Relaxed surfaces of TiSc4N5 (C2/m)

Miller indices refer to the conventional cell with roughly a = 10.4 Å, b = 3.1 Å, c = 7.7 Å, beta = 119.5°. A slab's termination, or an adsorbate's site, needn't be the most stable one. Unless it was free, the lattice is the bulk crystal's, which may come from another functional.

A (31-2) slab with N2 beyond the crystal's formula (N52Sc40Ti10), relaxed in r2SCAN:
102
Lattice="7.0126 0 0 0.014 14.0165 0 0 0 28.1949" pbc="T T F"
N 4.015 1.333 8.652
Sc 3.499 3.473 9.622
N 5.608 4.19 9.649
N 5.612 11.226 9.63
Sc 4.879 13.314 9.624
N 0.12 0.047 9.671
Sc 6.367 2.118 9.655
N 1.411 2.72 9.696
Sc 0.706 4.954 9.684
N 2.788 5.671 9.669
Sc 4.88 6.323 9.697
N 0.08 7.041 9.68
N 4.137 8.382 9.745
Sc 6.337 9.097 9.716
N 1.441 9.717 9.685
Sc 3.51 10.464 9.71
Sc 0.717 11.918 9.689
N 2.782 12.699 9.687
Ti 2.074 0.666 9.789
Ti 2.121 7.731 9.88
N 4.178 1.387 9.982
N 2.13 0.705 11.833
Ti 4.213 1.398 11.844
N 0.698 4.898 11.848
N 2.144 7.718 11.823
N 0.703 11.905 11.844
Sc 6.988 0 11.889
N 6.269 2.088 11.931
Sc 1.395 2.803 11.881
N 3.511 3.458 11.873
Sc 5.6 4.189 11.865
Sc 2.814 5.584 11.885
N 4.897 6.356 11.85
Sc 6.994 7.008 11.9
Ti 4.254 8.424 11.923
N 6.255 9.092 11.894
Sc 1.385 9.813 11.923
N 3.527 10.455 11.857
Sc 5.608 11.211 11.873
Sc 2.816 12.597 11.889
N 4.91 13.353 11.859
N 4.247 8.415 14.043
N 6.987 0.058 14.098
Sc 2.092 0.709 14.101
N 4.255 1.415 14.073
Ti 6.302 2.096 14.097
N 1.337 2.776 14.121
Sc 3.5 3.483 14.094
N 5.618 4.133 14.097
Sc 0.693 4.888 14.104
N 2.798 5.594 14.097
Sc 4.908 6.307 14.09
N 6.994 7.056 14.101
Sc 2.104 7.715 14.096
Ti 6.309 9.104 14.097
Sc 3.502 10.493 14.098
N 5.625 11.152 14.094
Sc 0.698 11.901 14.105
N 2.808 12.614 14.098
Sc 4.913 13.32 14.091
N 1.359 9.793 14.151
Sc 7.004 0.003 16.33
N 2.081 0.733 16.322
Sc 4.197 1.389 16.314
N 6.336 2.103 16.264
Sc 5.617 4.192 16.306
N 0.696 4.855 16.336
Sc 2.79 5.611 16.306
Sc 7.011 6.997 16.322
N 2.079 7.753 16.338
Sc 4.221 8.395 16.272
N 6.363 9.116 16.301
Ti 1.352 9.784 16.272
Sc 5.625 11.2 16.295
N 0.709 11.852 16.345
Sc 2.792 12.624 16.31
N 4.908 13.31 16.347
Ti 1.379 2.793 16.351
N 3.463 3.487 16.362
N 4.903 6.303 16.35
N 3.462 10.49 16.372
N 1.414 2.804 18.213
Ti 3.485 10.477 18.314
Ti 3.518 3.525 18.406
N 6.996 0.002 18.546
N 4.181 1.471 18.499
Sc 6.238 2.074 18.54
N 5.472 4.144 18.524
N 2.824 5.509 18.507
Sc 4.889 6.29 18.506
Sc 2.096 7.744 18.485
N 4.165 8.491 18.51
Sc 6.282 9.111 18.479
N 1.469 9.826 18.45
N 5.526 11.167 18.515
Sc 0.727 11.885 18.498
N 2.818 12.537 18.526
Sc 4.9 13.254 18.511
Sc 2.093 0.719 18.573
Sc 0.727 4.894 18.571
N 7.006 6.982 18.565
N 1.577 2.859 19.543

A (31-2) slab with N5Sc2Ti beyond the crystal's formula (N50Sc38Ti10), relaxed in r2SCAN:
98
Lattice="7.0126 0 0 0.014 14.0165 0 0 0 23.8829" pbc="T T F"
N 6.338 2.06 7.54
Sc 1.393 2.767 7.536
N 3.521 3.484 7.502
Sc 5.636 4.242 7.508
N 0.704 4.892 7.516
Sc 2.754 5.579 7.523
N 4.988 6.336 7.515
Sc 4.115 8.484 7.496
N 3.735 10.61 7.533
Sc 5.734 11.203 7.489
N 0.676 12.229 7.544
Sc 2.802 12.545 7.496
N 5.037 13.384 7.54
Sc 4.248 1.396 7.55
N 6.208 8.913 7.562
N 2.086 0.702 7.663
Ti 6.938 7.16 7.659
N 2.041 7.573 7.708
Ti 7.022 14 7.724
N 0.022 7.054 9.625
Ti 2.086 7.802 9.599
Sc 3.492 10.497 9.641
N 0.045 0.015 9.692
Ti 2.151 0.707 9.707
Sc 6.299 2.115 9.743
N 1.42 2.737 9.714
Sc 3.501 3.502 9.707
N 5.607 4.209 9.699
Sc 0.699 4.908 9.699
N 2.789 5.625 9.701
Sc 4.857 6.327 9.702
N 4.103 8.401 9.743
Sc 6.344 9.144 9.694
N 5.667 11.205 9.699
Sc 0.748 11.853 9.684
N 2.814 12.656 9.692
Sc 4.918 13.292 9.727
N 4.152 1.378 9.759
N 1.431 9.727 9.85
N 2.151 0.708 11.891
Ti 4.202 1.397 11.941
Sc 1.387 2.798 11.944
N 3.517 3.432 11.944
Sc 5.597 4.212 11.944
N 0.686 4.903 11.923
Sc 2.788 5.638 11.933
N 4.873 6.38 11.916
Sc 6.993 7.034 11.928
N 2.179 7.728 11.934
Ti 4.209 8.405 11.941
N 6.238 9.083 11.949
Sc 2.82 12.599 11.939
N 4.9 13.379 11.939
Sc 0.018 14.013 11.939
N 6.252 2.086 11.992
Sc 1.424 9.777 11.955
N 3.545 10.431 11.967
Sc 5.629 11.173 11.95
N 0.718 11.908 11.96
N 6.986 7.083 14.033
Sc 2.104 0.679 14.139
N 4.251 1.417 14.124
N 4.315 8.41 14.14
N 6.983 0.057 14.169
Ti 6.253 2.087 14.176
N 1.346 2.78 14.191
Sc 3.499 3.518 14.156
N 5.603 4.155 14.191
Sc 0.657 4.958 14.199
N 2.75 5.606 14.184
Sc 4.925 6.314 14.242
Sc 2.074 7.666 14.189
Sc 3.56 10.484 14.181
N 5.628 11.186 14.182
Sc 0.705 11.903 14.184
N 2.81 12.602 14.184
Sc 4.916 13.309 14.176
Ti 6.331 9.009 14.284
N 1.383 9.756 14.258
N 6.318 2.093 16.22
Ti 1.395 2.811 16.159
N 6.376 9.237 16.175
Ti 1.479 9.651 16.224
Sc 7.01 0.028 16.347
N 2.065 0.735 16.343
Sc 4.155 1.398 16.333
N 3.38 3.427 16.343
N 0.729 4.582 16.339
N 4.683 6.201 16.35
N 2.209 7.897 16.321
Sc 5.615 4.266 16.387
Sc 2.683 5.608 16.394
Sc 4.302 8.327 16.387
N 3.429 10.475 16.368
Sc 5.663 11.232 16.36
N 0.7 11.919 16.367
Sc 2.781 12.569 16.375
N 4.896 13.327 16.381
